Relaxed surfaces of NiCu2Cl6 (C2/m)

Miller indices refer to the conventional cell with roughly a = 6.4 Å, b = 10.1 Å, c = 7.0 Å, beta = 122.0°. A slab's termination, or an adsorbate's site, needn't be the most stable one. Unless it was free, the lattice is the bulk crystal's, which may come from another functional.

A (001) slab (12 Cl, 4 Cu and 2 Ni atoms), relaxed in r2SCAN+U:
18
Lattice="6.0028 0 0 -2.483 5.4652 0 0 0 22.9316" pbc="T T F"
Cl 3.429 2.134 7.068
Cl 0.525 4.005 7.068
Cl 0.325 0.504 7.24
Cu 4.354 0.582 8.463
Ni 1.541 2.393 8.461
Cu -1.271 4.204 8.463
Cl 2.757 4.281 9.689
Cl 2.555 0.782 9.855
Cl -0.345 2.65 9.855
Cl 4.551 0.931 13.077
Cl -1.035 4.529 13.077
Cl 1.866 2.897 13.242
Cu 2.752 1.132 14.469
Cu -0.108 2.974 14.469
Ni 3.082 4.785 14.47
Cl 0.779 1.209 15.692
Cl 4.099 3.173 15.863
Cl 1.194 5.044 15.863

A (100) slab (48 Cl, 16 Cu and 8 Ni atoms), relaxed in r2SCAN+U:
72
Lattice="10.0934 0 0 0 14.0634 0 0 0 22.9086" pbc="T T F"
Cl 0 3.246 7.119
Cl 0 10.277 7.119
Cl 3.334 0.185 7.232
Cl 6.759 0.185 7.232
Cl 3.331 3.329 7.212
Cl 6.762 3.329 7.212
Cl 3.334 7.217 7.232
Cl 6.759 7.217 7.232
Cl 3.331 10.36 7.212
Cl 6.762 10.36 7.212
Cu 1.698 1.774 7.395
Cu 8.395 1.774 7.395
Cu 1.698 8.806 7.395
Cu 8.395 8.806 7.395
Cl 0 0.157 7.549
Ni 5.047 1.789 7.512
Cl 0 7.188 7.549
Ni 5.047 8.821 7.512
Cl 5.047 1.613 9.923
Cl 5.047 8.644 9.923
Ni 0 0.003 10.041
Cl 1.732 5.431 10.019
Cl 8.361 5.431 10.019
Ni 0 7.035 10.041
Cl 1.732 12.463 10.019
Cl 8.361 12.463 10.019
Cu 3.343 0.012 10.099
Cu 6.75 0.012 10.099
Cl 1.729 1.617 10.131
Cl 8.364 1.617 10.131
Cu 3.343 7.044 10.099
Cu 6.75 7.044 10.099
Cl 1.729 8.648 10.131
Cl 8.364 8.648 10.131
Cl 5.047 5.488 10.275
Cl 5.047 12.519 10.275
Cl 0 6.887 12.633
Cl 0 13.918 12.633
Cl 3.317 3.726 12.778
Cl 6.776 3.726 12.778
Cu 1.703 5.33 12.81
Cu 8.39 5.33 12.81
Cl 3.317 10.758 12.778
Cl 6.776 10.758 12.778
Cu 1.703 12.362 12.81
Cu 8.39 12.362 12.81
Ni 5.047 5.34 12.868
Cl 3.315 6.943 12.889
Cl 6.779 6.943 12.889
Ni 5.047 12.371 12.868
Cl 3.315 13.975 12.889
Cl 6.779 13.975 12.889
Cl 0 3.73 12.986
Cl 0 10.762 12.986
Ni 0 3.554 15.396
Cl 5.047 5.186 15.36
Ni 0 10.585 15.396
Cl 5.047 12.217 15.36
Cu 3.349 3.569 15.513
Cu 6.745 3.569 15.513
Cu 3.349 10.6 15.513
Cu 6.745 10.6 15.513
Cl 1.716 2.014 15.696
Cl 8.378 2.014 15.696
Cl 1.713 5.157 15.677
Cl 8.381 5.157 15.677
Cl 1.716 9.045 15.696
Cl 8.378 9.045 15.696
Cl 1.713 12.189 15.677
Cl 8.381 12.189 15.677
Cl 5.047 2.097 15.79
Cl 5.047 9.128 15.79

A (20-1) slab (48 Cl, 16 Cu and 8 Ni atoms), relaxed in r2SCAN+U:
72
Lattice="10.0934 0 0 0 12.0421 0 0 0 25.7048" pbc="T T F"
Cl 5.047 1.213 7.088
Cl 1.717 1.345 7.146
Cl 8.376 1.345 7.146
Cl 0 7.234 7.088
Cl 3.329 7.366 7.146
Cl 6.764 7.366 7.146
Cu 3.349 0.054 8.032
Cu 6.744 0.054 8.032
Cu 1.698 6.075 8.032
Cu 8.396 6.075 8.032
Ni 0 0.135 8.142
Ni 5.047 6.157 8.142
Cl 3.337 4.61 8.658
Cl 6.756 4.61 8.658
Cl 1.71 10.631 8.658
Cl 8.384 10.631 8.658
Cl 0 4.73 8.943
Cl 5.047 10.751 8.943
Cl 0 1.127 10.346
Cl 5.047 7.148 10.346
Cl 3.317 1.23 10.525
Cl 6.776 1.23 10.525
Cl 1.729 7.251 10.525
Cl 8.364 7.251 10.525
Ni 0 5.79 11.206
Cu 3.343 5.816 11.245
Cu 6.75 5.816 11.245
Cu 1.704 11.837 11.245
Ni 5.047 11.811 11.206
Cu 8.39 11.837 11.245
Cl 1.729 4.36 11.946
Cl 8.364 4.36 11.946
Cl 3.318 10.381 11.946
Cl 6.776 10.381 11.946
Cl 5.047 4.521 12.136
Cl 0 10.542 12.136
Cl 5.047 0.845 13.569
Cl 0 6.866 13.569
Cl 1.729 1.007 13.759
Cl 8.364 1.007 13.759
Cl 3.318 7.028 13.759
Cl 6.776 7.028 13.759
Cu 1.704 5.571 14.459
Ni 5.047 5.598 14.499
Cu 8.39 5.571 14.459
Ni 0 11.619 14.499
Cu 3.343 11.593 14.459
Cu 6.75 11.593 14.459
Cl 3.317 4.137 15.179
Cl 6.776 4.137 15.179
Cl 1.729 10.158 15.179
Cl 8.364 10.158 15.179
Cl 0 4.239 15.359
Cl 5.047 10.26 15.359
Cl 0 0.637 16.762
Cl 5.047 6.658 16.762
Cl 3.337 0.757 17.047
Cl 6.756 0.757 17.047
Cl 1.71 6.778 17.047
Cl 8.384 6.778 17.047
Ni 0 5.231 17.563
Ni 5.047 11.252 17.563
Cu 3.349 5.313 17.673
Cu 6.744 5.313 17.673
Cu 1.698 11.334 17.673
Cu 8.396 11.334 17.673
Cl 1.717 4.021 18.558
Cl 8.376 4.021 18.558
Cl 5.047 4.153 18.616
Cl 3.329 10.042 18.558
Cl 6.764 10.042 18.558
Cl 0 10.174 18.616

A (10-1) slab (48 Cl, 16 Cu and 8 Ni atoms), relaxed in r2SCAN+U:
72
Lattice="10.0934 0 0 0 13.2952 0 0 0 28.7517" pbc="T T F"
Cl 0 1.807 7.131
Cl 3.325 1.977 7.121
Cl 6.768 1.977 7.121
Cu 1.697 1.317 8.539
Cu 8.397 1.317 8.539
Ni 5.047 1.45 8.588
Cl 3.338 0.397 9.838
Cl 6.755 0.397 9.838
Cl 0 0.644 10.017
Cl 5.047 3.434 9.978
Cl 1.732 3.626 10.09
Cl 8.361 3.626 10.09
Cl 5.047 10.033 10.09
Cl 1.717 10.187 10.077
Cl 8.376 10.187 10.077
Ni 0 2.711 11.415
Cu 3.344 2.74 11.427
Cu 6.75 2.74 11.427
Cu 3.349 9.498 11.485
Cu 6.744 9.498 11.485
Ni 0 9.619 11.536
Cl 1.708 8.521 12.744
Cl 8.385 8.521 12.744
Cl 1.73 1.849 12.776
Cl 8.364 1.849 12.776
Cl 5.047 2.088 12.855
Cl 0 4.83 12.915
Cl 5.047 8.761 12.935
Cl 3.318 5.079 13.007
Cl 6.775 5.079 13.007
Cl 0 11.557 12.979
Cl 3.317 11.726 13.08
Cl 6.776 11.726 13.08
Cu 1.704 4.152 14.329
Cu 8.39 4.152 14.329
Ni 5.047 4.204 14.355
Cu 1.704 10.845 14.423
Ni 5.047 10.794 14.397
Cu 8.39 10.845 14.423
Cl 3.317 3.271 15.672
Cl 6.776 3.271 15.672
Cl 3.318 9.917 15.745
Cl 6.775 9.917 15.745
Cl 0 3.44 15.773
Cl 5.047 6.236 15.815
Cl 0 10.166 15.836
Cl 5.047 12.909 15.897
Cl 1.708 6.476 16.007
Cl 8.385 6.476 16.007
Cl 1.73 13.148 15.976
Cl 8.364 13.148 15.976
Ni 0 5.379 17.216
Cu 3.349 5.5 17.266
Cu 6.744 5.5 17.266
Ni 0 12.286 17.337
Cu 3.344 12.258 17.325
Cu 6.75 12.258 17.325
Cl 0 1.058 18.735
Cl 1.717 4.812 18.675
Cl 8.376 4.812 18.675
Cl 5.047 4.965 18.661
Cl 1.732 11.371 18.662
Cl 8.361 11.371 18.662
Cl 5.047 11.563 18.774
Cl 3.338 1.305 18.914
Cl 6.755 1.305 18.914
Ni 5.047 0.252 20.164
Cu 1.697 0.385 20.212
Cu 8.397 0.385 20.212
Cl 3.326 13.02 21.631
Cl 6.768 13.02 21.631
Cl 0 13.19 21.621
